Relaxed structures: Pnma SrNbO3(010) on C2/m CuAl(001)

3 cells of SrNbO3(010) on 4 of CuAl(001), with [10-1] along [010]; the film is strained by +1.1% and −1.0% in the plane and −0.1% along its normal. The learned potential PET-MAD placed the film on the substrate, for up to three pairs of terminations. DFT then relaxed up to 6 Å on each side of the interface, with the rest of the substrate held and the rest of the film rigid, and the same atoms of each slab alone.

The interface (60 Al, 60 Cu, 18 Nb, 54 O and 18 Sr atoms), relaxed in r2SCAN+rVV10:
210
Lattice="8.1243 0 0 4.0622 11.932 0 0 0 40.32" pbc="T T F"
Cu 4.061 2.421 6.502
Cu 8.124 2.421 6.502
Cu 2.027 4.031 6.55
Cu 6.089 4.031 6.55
Cu 6.093 8.387 6.502
Cu 10.155 8.387 6.502
Cu 4.058 9.997 6.55
Cu 8.12 9.997 6.55
Al 4.059 0.181 7.628
Al 8.121 0.181 7.628
Al 6.09 6.147 7.628
Al 10.152 6.147 7.628
Al 2.029 2.011 7.7
Al 6.091 2.011 7.7
Al 4.06 7.977 7.7
Al 8.123 7.977 7.7
Al 4.056 4.26 8.038
Al 8.118 4.26 8.038
Al 6.087 10.226 8.038
Al 10.149 10.226 8.038
Cu 2.03 0.346 9.368
Cu 6.092 0.346 9.368
Cu 4.06 1.959 9.366
Cu 8.122 1.959 9.366
Cu 4.061 6.312 9.368
Cu 8.123 6.312 9.368
Cu 6.091 7.925 9.366
Cu 10.153 7.925 9.366
Al 2.03 2.704 10.642
Al 6.092 2.704 10.642
Cu 4.059 4.131 10.631
Cu 8.121 4.131 10.631
Al 2.031 5.558 10.589
Al 6.093 5.558 10.589
Al 4.061 8.67 10.642
Al 8.123 8.67 10.642
Cu 6.09 10.097 10.631
Cu 10.153 10.097 10.631
Al 4.062 11.524 10.589
Al 8.124 11.524 10.589
Cu 2.031 0.349 11.896
Cu 6.093 0.349 11.896
Cu 4.062 6.315 11.896
Cu 8.124 6.315 11.896
Cu 4.062 1.987 11.963
Cu 8.124 1.987 11.963
Cu 6.093 7.953 11.963
Cu 10.155 7.953 11.963
Al 4.062 4.069 13.207
Al 8.124 4.069 13.207
Al 6.093 10.035 13.207
Al 10.155 10.035 13.207
Al 4.062 0.113 13.423
Al 8.124 0.113 13.423
Al 6.093 6.079 13.423
Al 10.155 6.079 13.423
Al 2.031 2.123 13.638
Al 6.093 2.123 13.638
Al 4.062 8.088 13.638
Al 8.124 8.088 13.638
Cu 2.031 4.204 14.882
Cu 6.093 4.204 14.882
Cu 4.062 5.842 14.95
Cu 8.124 5.842 14.95
Cu 4.062 10.17 14.882
Cu 8.124 10.17 14.882
Cu 6.093 11.808 14.95
Cu 10.155 11.808 14.95
Cu 2.031 2.064 16.228
Cu 6.093 2.064 16.228
Al 4.062 3.508 16.202
Al 8.124 3.508 16.202
Cu 4.062 8.03 16.228
Cu 8.124 8.03 16.228
Al 6.093 9.474 16.202
Al 10.155 9.474 16.202
Al 4.062 0.62 16.253
Al 8.124 0.62 16.253
Al 6.093 6.586 16.253
Al 10.155 6.586 16.253
Cu 2.031 4.249 17.523
Cu 6.093 4.25 17.529
Cu 4.062 10.214 17.489
Cu 8.123 10.216 17.483
Cu 4.062 5.88 17.56
Cu 8.122 5.881 17.56
Cu 6.092 11.846 17.568
Cu 10.155 11.847 17.568
Al 2.03 1.994 18.789
Al 6.096 1.994 18.795
Al 4.063 7.966 18.805
Al 8.121 7.969 18.804
Al 4.063 3.991 19.02
Al 8.126 3.992 19.018
Al 6.096 9.959 19.011
Al 10.153 9.958 19.007
Al 4.064 0.06 19.2
Al 8.126 0.058 19.203
Al 10.153 6.018 19.249
Al 6.095 6.016 19.265
Cu 2.034 3.75 20.512
Cu 6.093 3.751 20.523
Cu 6.097 8.108 20.498
Cu 10.154 8.107 20.489
Cu 4.064 2.134 20.578
Cu 8.122 2.13 20.573
Cu 4.066 9.732 20.6
Cu 8.126 9.726 20.609
Cu 4.066 11.895 21.716
Cu 8.127 11.895 21.702
Al 2.031 1.419 21.787
Al 6.096 1.42 21.802
Al 8.135 4.246 21.833
Cu 2.035 5.928 21.782
Cu 6.095 5.931 21.802
Al 4.056 7.61 21.789
Al 8.134 7.609 21.807
Al 6.093 10.448 21.831
Al 10.159 10.453 21.819
Al 4.056 4.242 21.854
Nb 4.059 1.748 23.713
Nb 8.13 1.729 23.728
O 2.031 1.805 23.722
O 8.125 3.819 23.694
O 4.069 3.855 23.743
O 4.063 8.026 23.671
O 8.128 7.986 23.716
Nb 4.063 10.112 23.735
Nb 8.132 10.089 23.719
O 10.161 10.053 23.743
O 6.095 1.801 23.759
Nb 4.068 5.965 23.85
O 6.097 10.041 23.77
Nb 8.129 5.91 23.855
O 6.099 5.942 23.986
O 2.037 5.937 24.097
O 8.116 11.886 24.586
O 4.065 11.889 24.665
Sr 2.051 3.876 25.628
Sr 6.085 3.853 25.599
Sr 6.11 8 25.617
Sr 10.151 7.971 25.654
O 4.011 2.114 25.823
O 8.185 9.712 25.823
O 8.187 2.236 25.853
O 8.058 5.737 25.89
O 4.147 6.075 25.89
O 4.026 9.595 25.851
Sr 6.119 11.923 25.94
Sr 10.12 11.864 25.927
O 12.087 11.884 27.688
Nb 4.072 1.989 27.802
Nb 8.123 1.954 27.808
O 6.095 2.06 27.76
O 3.913 3.959 27.761
Nb 4.064 5.924 27.836
Nb 8.13 5.902 27.836
O 10.154 6.065 27.782
O 7.971 7.871 27.755
Nb 8.119 9.841 27.805
Nb 4.078 9.878 27.811
O 6.099 10.002 27.77
O 2.036 1.823 27.93
O 10.157 9.784 27.918
O 8.236 11.883 27.906
O 6.091 5.778 27.984
O 8.254 3.925 28.117
O 4.188 7.909 28.109
Sr 2.085 3.882 29.791
Sr 6.153 3.89 29.797
Sr 6.147 7.859 29.791
Sr 10.215 7.868 29.797
Sr 6.153 11.845 29.797
Sr 10.209 11.837 29.791
O 7.991 1.754 29.854
O 4.148 2.167 29.852
O 3.929 5.731 29.854
O 8.21 6.144 29.852
O 7.991 9.709 29.854
O 4.148 10.121 29.852
O 8.307 3.937 31.619
O 4.244 7.915 31.619
O 8.307 11.892 31.619
O 2.025 1.769 31.738
O 6.087 5.746 31.738
O 10.149 9.724 31.738
Nb 8.109 1.942 31.873
Nb 4.058 1.961 31.869
Nb 4.046 5.919 31.873
Nb 8.12 5.938 31.869
Nb 4.058 9.915 31.869
Nb 8.109 9.896 31.873
O 6.085 2.128 31.965
O 10.147 6.105 31.965
O 6.085 10.082 31.965
O 3.874 3.937 32.073
O 7.936 7.914 32.073
O 11.999 11.891 32.073
Sr 2.048 0.065 33.693
Sr 1.854 3.97 33.684
Sr 6.11 4.042 33.693
Sr 5.916 7.948 33.684
Sr 10.172 8.02 33.693
Sr 9.978 11.925 33.684
O 3.959 1.655 33.851
O 8.284 2.168 33.853
O 8.021 5.633 33.851
O 4.221 6.145 33.853
O 3.959 9.61 33.851
O 8.284 10.123 33.853

The strained slab of Pnma SrNbO3(010) alone (18 Nb, 54 O and 18 Sr atoms), relaxed in r2SCAN+rVV10:
90
Lattice="8.1243 0 0 4.0622 11.932 0 0 0 24" pbc="T T F"
O 8.108 3.951 6.947
O 4.045 7.929 6.946
O 8.108 11.906 6.946
O 2.016 1.964 7.044
O 6.078 5.942 7.044
O 10.141 9.919 7.044
Nb 4.035 1.948 7.113
O 6.078 1.966 7.12
Nb 8.114 1.984 7.113
Nb 8.097 5.925 7.114
O 10.14 5.944 7.12
Nb 4.052 5.962 7.113
Nb 4.035 9.902 7.113
O 6.078 9.921 7.12
Nb 8.114 9.939 7.113
O 4.043 3.951 7.164
O 8.105 7.929 7.164
O 12.167 11.906 7.164
Sr 2.012 3.962 8.899
Sr 6.053 3.953 8.908
Sr 6.074 7.939 8.899
Sr 10.115 7.931 8.908
Sr 6.052 11.908 8.908
Sr 10.136 11.917 8.899
O 4.004 1.809 9.024
O 8.179 2.097 9.025
O 8.066 5.787 9.024
O 4.117 6.075 9.025
O 4.004 9.764 9.024
O 8.179 10.052 9.025
O 3.878 3.941 10.851
O 7.94 7.918 10.851
O 12.002 11.896 10.851
Nb 8.117 1.948 11.028
Nb 4.066 1.956 11.028
O 6.09 2.129 10.957
Nb 4.054 5.925 11.028
Nb 8.128 5.934 11.028
O 10.152 6.106 10.957
Nb 4.066 9.911 11.028
Nb 8.117 9.902 11.028
O 6.09 10.083 10.958
O 2.027 1.783 11.123
O 6.089 5.76 11.123
O 10.152 9.738 11.123
O 8.292 3.942 11.216
O 4.23 7.919 11.216
O 8.292 11.897 11.216
O 7.99 1.765 13.049
O 4.147 2.177 13.048
Sr 2.084 3.893 12.987
Sr 6.152 3.901 12.993
O 3.928 5.742 13.049
O 8.209 6.155 13.048
Sr 6.146 7.87 12.987
Sr 10.214 7.878 12.993
O 7.99 9.719 13.049
O 4.147 10.132 13.048
Sr 10.208 11.848 12.987
Sr 6.152 11.856 12.993
O 8.306 3.948 14.815
O 4.243 7.926 14.815
O 8.306 11.903 14.815
O 2.024 1.78 14.933
O 6.086 5.757 14.933
O 10.149 9.735 14.933
Nb 4.057 1.972 15.065
Nb 8.108 1.952 15.069
Nb 4.045 5.93 15.069
Nb 8.119 5.949 15.065
Nb 4.057 9.926 15.065
Nb 8.108 9.907 15.069
O 6.084 2.139 15.161
O 10.146 6.116 15.161
O 6.084 10.093 15.161
O 3.873 3.948 15.268
O 7.935 7.925 15.268
O 11.998 11.902 15.268
Sr 5.915 0.004 16.88
Sr 2.047 0.076 16.889
Sr 1.853 3.981 16.88
Sr 6.109 4.053 16.889
Sr 5.915 7.959 16.88
Sr 10.171 8.03 16.889
O 3.958 1.666 17.047
O 8.283 2.179 17.049
O 8.02 5.644 17.047
O 4.221 6.156 17.049
O 3.958 9.621 17.047
O 8.283 10.133 17.049

The interface (60 Al, 60 Cu, 18 Nb, 54 O and 18 Sr atoms), relaxed in r2SCAN+rVV10:
210
Lattice="8.1243 0 0 4.0622 11.932 0 0 0 40.32" pbc="T T F"
Cu 4.055 0.29 6.602
Cu 8.117 0.29 6.602
Al 2.024 1.685 6.596
Al 6.087 1.685 6.596
Cu 6.086 6.256 6.602
Cu 10.148 6.256 6.602
Al 4.056 7.652 6.596
Al 8.118 7.652 6.596
Al 4.056 4.882 6.742
Al 8.119 4.882 6.742
Al 6.088 10.848 6.742
Al 10.15 10.848 6.742
Cu 4.058 2.494 7.747
Cu 8.12 2.494 7.747
Cu 6.089 8.46 7.747
Cu 10.151 8.46 7.747
Cu 2.026 4.038 7.793
Cu 6.088 4.038 7.793
Cu 4.057 10.004 7.793
Cu 8.119 10.004 7.793
Al 4.062 0.186 9.089
Al 8.124 0.186 9.089
Al 6.093 6.152 9.089
Al 10.155 6.152 9.089
Al 2.03 2.207 9.334
Al 6.092 2.207 9.334
Al 4.061 8.173 9.334
Al 8.123 8.173 9.334
Al 4.058 4.18 9.58
Al 8.12 4.18 9.58
Al 6.089 10.146 9.58
Al 10.152 10.146 9.58
Cu 2.03 0.324 10.795
Cu 6.092 0.324 10.795
Cu 4.061 1.933 10.828
Cu 8.123 1.933 10.828
Cu 4.061 6.29 10.795
Cu 8.123 6.29 10.795
Cu 6.092 7.899 10.828
Cu 10.154 7.899 10.828
Al 2.031 2.684 12.136
Al 6.093 2.684 12.136
Cu 4.062 4.128 12.11
Cu 8.124 4.128 12.11
Al 2.031 5.571 12.084
Al 6.093 5.571 12.084
Al 4.062 8.65 12.136
Al 8.124 8.65 12.136
Cu 6.093 10.094 12.11
Cu 10.155 10.094 12.11
Al 4.062 11.537 12.084
Al 8.124 11.537 12.084
Cu 2.031 0.349 13.388
Cu 6.093 0.349 13.388
Cu 4.062 6.315 13.388
Cu 8.124 6.315 13.388
Cu 4.062 1.987 13.455
Cu 8.124 1.987 13.455
Cu 6.093 7.953 13.455
Cu 10.155 7.953 13.455
Al 4.062 4.069 14.699
Al 8.124 4.069 14.699
Al 6.093 10.035 14.699
Al 10.155 10.035 14.699
Al 4.062 0.113 14.915
Al 8.124 0.113 14.915
Al 6.093 6.079 14.915
Al 10.155 6.079 14.915
Al 2.031 2.123 15.13
Al 6.093 2.123 15.13
Al 4.062 8.088 15.13
Al 8.124 8.088 15.13
Cu 2.031 4.204 16.374
Cu 6.093 4.204 16.374
Cu 4.062 5.842 16.442
Cu 8.124 5.842 16.442
Cu 4.062 10.17 16.374
Cu 8.124 10.17 16.374
Cu 6.093 11.808 16.442
Cu 10.155 11.808 16.442
Al 4.062 0.641 17.747
Cu 2.03 2.071 17.714
Cu 6.092 2.07 17.713
Al 4.061 3.496 17.717
Al 8.125 3.495 17.721
Cu 4.062 8.03 17.745
Cu 8.124 8.027 17.746
Al 6.092 9.465 17.689
Al 10.157 9.465 17.689
Al 8.124 0.638 17.751
Al 6.094 6.585 17.764
Al 10.154 6.584 17.767
Cu 2.029 4.243 18.985
Cu 6.093 4.245 18.977
Cu 4.063 5.867 19.001
Cu 8.125 5.872 19.017
Cu 4.062 10.18 18.977
Cu 8.124 10.186 18.957
Cu 6.094 11.829 18.988
Cu 10.157 11.831 18.993
Al 2.034 1.949 20.28
Al 6.093 1.956 20.282
Al 4.062 7.889 20.404
Al 8.125 7.905 20.415
Al 4.065 4.15 20.643
Al 8.118 4.135 20.643
Al 6.109 10.081 20.563
Al 10.145 10.074 20.561
Al 4.068 0.035 20.67
Al 8.127 0.046 20.67
Al 6.091 6.016 20.713
Al 10.158 6.022 20.713
Cu 4.061 2.084 21.83
Cu 8.125 2.077 21.872
Cu 2.031 3.786 21.881
Cu 6.091 3.785 21.901
Cu 6.092 8.112 21.887
Cu 10.152 8.112 21.904
Cu 4.064 9.832 21.858
Cu 8.128 9.842 21.909
Nb 8.128 4.023 23.738
Nb 8.116 11.919 23.708
Nb 12.164 11.903 23.703
O 4.053 1.973 23.799
Nb 4.058 4 23.751
O 8.121 5.956 23.768
Nb 4.068 7.891 23.767
Nb 8.12 7.879 23.756
O 10.155 11.923 23.808
O 8.126 1.972 23.903
O 2.031 3.979 23.901
O 6.093 3.969 23.947
O 6.094 7.912 23.88
O 10.157 7.914 23.921
O 4.059 9.912 23.858
O 6.092 11.916 23.886
O 4.059 5.951 24.007
O 8.121 9.92 24
Sr 2.025 1.949 25.612
Sr 6.085 1.948 25.609
Sr 6.076 9.957 25.621
Sr 10.153 9.958 25.629
Sr 6.095 5.944 25.687
Sr 10.137 5.944 25.679
O 4.133 0.117 25.756
O 4.023 3.808 25.773
O 8.18 4.092 25.771
O 8.084 7.784 25.777
O 4.123 8.06 25.776
O 12.134 11.81 25.752
O 7.961 1.962 27.606
O 3.913 5.94 27.604
O 7.963 9.925 27.599
O 2.035 0.137 27.685
O 6.097 4.105 27.706
O 10.16 8.084 27.701
Nb 4.075 11.918 27.738
Nb 8.125 11.9 27.738
Nb 8.123 3.943 27.75
Nb 4.075 3.954 27.75
Nb 4.063 7.924 27.754
Nb 8.138 7.939 27.753
O 2.034 3.805 27.861
O 8.278 5.942 27.948
O 6.098 7.782 27.866
O 4.221 9.928 27.945
O 10.159 11.751 27.853
O 4.219 1.959 27.963
Sr 2.095 1.926 29.715
Sr 6.152 1.918 29.709
Sr 2.09 5.895 29.709
Sr 6.157 5.904 29.715
Sr 6.152 9.873 29.709
Sr 10.22 9.881 29.715
O 0.09 0.203 29.769
O 7.995 3.767 29.771
O 4.153 4.18 29.769
O 3.933 7.745 29.771
O 8.215 8.157 29.769
O 7.995 11.722 29.771
O 4.249 1.973 31.536
O 8.311 5.951 31.536
O 4.249 9.928 31.536
O 2.03 3.782 31.655
O 6.092 7.76 31.655
O 10.154 11.737 31.655
Nb 4.062 3.974 31.787
Nb 8.113 3.955 31.791
Nb 4.051 7.932 31.791
Nb 8.125 7.951 31.787
Nb 4.062 11.929 31.787
Nb 8.113 11.909 31.791
O 2.028 0.164 31.882
O 6.09 4.141 31.882
O 10.152 8.118 31.882
O 7.941 1.973 31.99
O 3.879 5.95 31.99
O 7.941 9.927 31.99
Sr 5.921 2.006 33.601
Sr 2.053 2.078 33.61
Sr 9.983 5.984 33.601
Sr 6.115 6.056 33.61
Sr 5.921 9.961 33.601
Sr 10.177 10.033 33.61
O 4.226 0.204 33.77
O 3.964 3.669 33.768
O 8.288 4.181 33.77
O 8.026 7.646 33.768
O 4.226 8.159 33.77
O 3.964 11.623 33.768

The interface (60 Al, 60 Cu, 18 Nb, 54 O and 18 Sr atoms), relaxed in r2SCAN+rVV10:
210
Lattice="8.1243 0 0 4.0622 11.932 0 0 0 40.32" pbc="T T F"
Al 4.06 0.045 6.586
Al 8.122 0.045 6.586
Al 2.025 2.29 6.595
Al 6.088 2.29 6.595
Al 6.091 6.011 6.586
Al 10.153 6.011 6.586
Al 4.056 8.256 6.595
Al 8.119 8.256 6.595
Al 4.056 4.137 6.951
Al 8.118 4.137 6.951
Al 6.087 10.103 6.951
Al 10.149 10.103 6.951
Cu 2.03 0.354 8.15
Cu 6.092 0.354 8.15
Cu 4.059 1.963 8.187
Cu 8.121 1.963 8.187
Cu 4.061 6.32 8.15
Cu 8.123 6.32 8.15
Cu 6.09 7.929 8.187
Cu 10.152 7.929 8.187
Al 2.029 2.708 9.496
Al 6.091 2.708 9.496
Cu 4.058 4.15 9.527
Cu 8.12 4.15 9.527
Al 2.03 5.584 9.461
Al 6.092 5.584 9.461
Al 4.06 8.674 9.496
Al 8.122 8.674 9.496
Cu 6.089 10.116 9.527
Cu 10.151 10.116 9.527
Al 4.061 11.55 9.461
Al 8.123 11.55 9.461
Cu 2.029 0.366 10.786
Cu 6.091 0.366 10.786
Cu 4.06 1.979 10.81
Cu 8.122 1.979 10.81
Cu 4.06 6.332 10.786
Cu 8.123 6.332 10.786
Cu 6.091 7.945 10.81
Cu 10.153 7.945 10.81
Al 4.062 4.069 12.057
Al 8.124 4.069 12.057
Al 6.093 10.035 12.057
Al 10.155 10.035 12.057
Al 4.062 0.113 12.273
Al 8.124 0.113 12.273
Al 6.093 6.079 12.273
Al 10.155 6.079 12.273
Al 2.031 2.123 12.488
Al 6.093 2.123 12.488
Al 4.062 8.088 12.488
Al 8.124 8.088 12.488
Cu 2.031 4.204 13.732
Cu 6.093 4.204 13.732
Cu 4.062 10.17 13.732
Cu 8.124 10.17 13.732
Cu 4.062 5.842 13.8
Cu 8.124 5.842 13.8
Cu 6.093 11.808 13.8
Cu 10.155 11.808 13.8
Al 4.062 0.62 15.104
Al 8.124 0.62 15.104
Cu 2.031 2.064 15.078
Cu 6.093 2.064 15.078
Al 4.062 3.508 15.052
Al 8.124 3.508 15.052
Al 6.093 6.586 15.104
Al 10.155 6.586 15.104
Cu 4.062 8.03 15.078
Cu 8.124 8.03 15.078
Al 6.093 9.474 15.052
Al 10.155 9.474 15.052
Cu 2.031 4.252 16.356
Cu 6.093 4.252 16.356
Cu 4.062 5.889 16.423
Cu 8.124 5.889 16.423
Cu 4.062 10.218 16.356
Cu 8.124 10.218 16.356
Cu 6.093 11.855 16.423
Cu 10.155 11.855 16.423
Al 2.027 1.991 17.676
Al 6.095 1.989 17.675
Al 4.061 7.957 17.688
Al 8.123 7.953 17.689
Al 4.063 4.039 17.91
Al 8.126 4.044 17.912
Al 6.095 9.989 17.885
Al 10.158 9.99 17.884
Al 8.125 0.048 18.116
Al 4.062 0.051 18.115
Al 6.091 6.033 18.068
Al 10.159 6.033 18.068
Cu 4.064 2.126 19.317
Cu 8.124 2.126 19.305
Cu 6.094 8.101 19.332
Cu 10.155 8.102 19.327
Cu 8.128 9.76 19.344
Cu 2.034 3.786 19.37
Cu 6.098 3.786 19.365
Cu 4.065 9.762 19.353
Cu 2.034 5.958 20.622
Cu 6.095 5.955 20.621
Al 2.029 1.42 20.686
Al 6.102 1.423 20.69
Al 4.061 7.41 20.727
Al 8.129 7.415 20.734
Al 6.101 10.506 20.738
Al 10.153 10.504 20.738
Cu 4.065 11.919 20.749
Cu 8.128 11.917 20.745
Al 4.067 4.53 20.758
Al 8.123 4.527 20.765
Cu 4.067 2.206 21.825
Cu 8.128 2.194 21.85
Cu 2.031 3.728 21.904
Cu 6.097 3.728 21.918
Cu 6.097 8.188 21.878
Cu 10.154 8.189 21.892
Cu 4.062 9.713 21.859
Cu 8.128 9.729 21.891
Nb 8.114 11.915 23.703
Nb 12.164 11.906 23.702
O 4.057 1.949 23.837
Nb 4.063 3.996 23.801
Nb 8.132 4.007 23.784
O 8.125 5.941 23.821
Nb 4.067 7.882 23.802
Nb 8.122 7.868 23.783
O 10.158 11.912 23.828
O 2.037 3.984 23.928
O 6.095 7.899 23.917
O 4.064 9.923 23.861
O 6.097 11.907 23.889
O 8.128 1.944 23.977
O 6.097 3.976 23.976
O 10.16 7.901 23.974
O 8.124 9.925 23.985
O 4.063 5.944 24.061
Sr 2.029 1.929 25.626
Sr 6.085 1.928 25.624
Sr 6.084 9.957 25.619
Sr 10.153 9.953 25.629
Sr 6.105 5.947 25.719
Sr 10.132 5.943 25.711
O 4.125 0.08 25.766
O 4.025 3.78 25.812
O 8.185 4.066 25.815
O 8.083 7.793 25.818
O 4.13 8.083 25.819
O 4.018 11.783 25.768
O 7.966 1.948 27.637
O 3.919 5.934 27.622
O 7.962 9.916 27.637
O 2.037 0.127 27.709
O 6.101 4.094 27.742
O 10.163 8.076 27.736
Nb 4.08 3.942 27.778
Nb 8.128 3.929 27.779
Nb 4.067 7.921 27.78
Nb 8.141 7.933 27.779
Nb 4.077 11.905 27.757
Nb 8.125 11.89 27.758
O 2.038 3.799 27.9
O 6.101 7.771 27.906
O 10.161 11.743 27.869
O 4.221 1.946 27.987
O 8.281 5.934 27.972
O 4.223 9.92 27.993
Sr 2.098 1.917 29.744
Sr 6.154 1.908 29.737
Sr 2.092 5.886 29.737
Sr 6.16 5.894 29.744
Sr 6.154 9.863 29.737
Sr 10.222 9.871 29.744
O 0.093 0.193 29.798
O 7.998 3.757 29.8
O 4.155 4.17 29.798
O 3.936 7.735 29.8
O 8.217 8.147 29.798
O 7.998 11.712 29.8
O 4.252 1.964 31.565
O 8.314 5.941 31.565
O 4.252 9.918 31.565
O 2.032 3.773 31.684
O 6.094 7.75 31.684
O 10.156 11.727 31.684
Nb 8.116 3.945 31.819
Nb 4.065 3.964 31.815
Nb 4.054 7.922 31.819
Nb 8.127 7.942 31.815
Nb 4.065 11.919 31.815
Nb 8.116 11.9 31.819
O 2.03 0.154 31.911
O 6.092 4.131 31.911
O 10.155 8.109 31.911
O 7.943 1.963 32.019
O 3.881 5.94 32.019
O 7.943 9.917 32.019
Sr 5.923 1.996 33.63
Sr 2.055 2.069 33.639
Sr 6.117 6.046 33.639
Sr 9.985 5.974 33.63
Sr 5.923 9.951 33.63
Sr 10.179 10.023 33.639
O 4.229 0.194 33.799
O 3.966 3.659 33.797
O 8.291 4.171 33.799
O 8.028 7.636 33.797
O 4.229 8.149 33.799
O 3.966 11.614 33.797
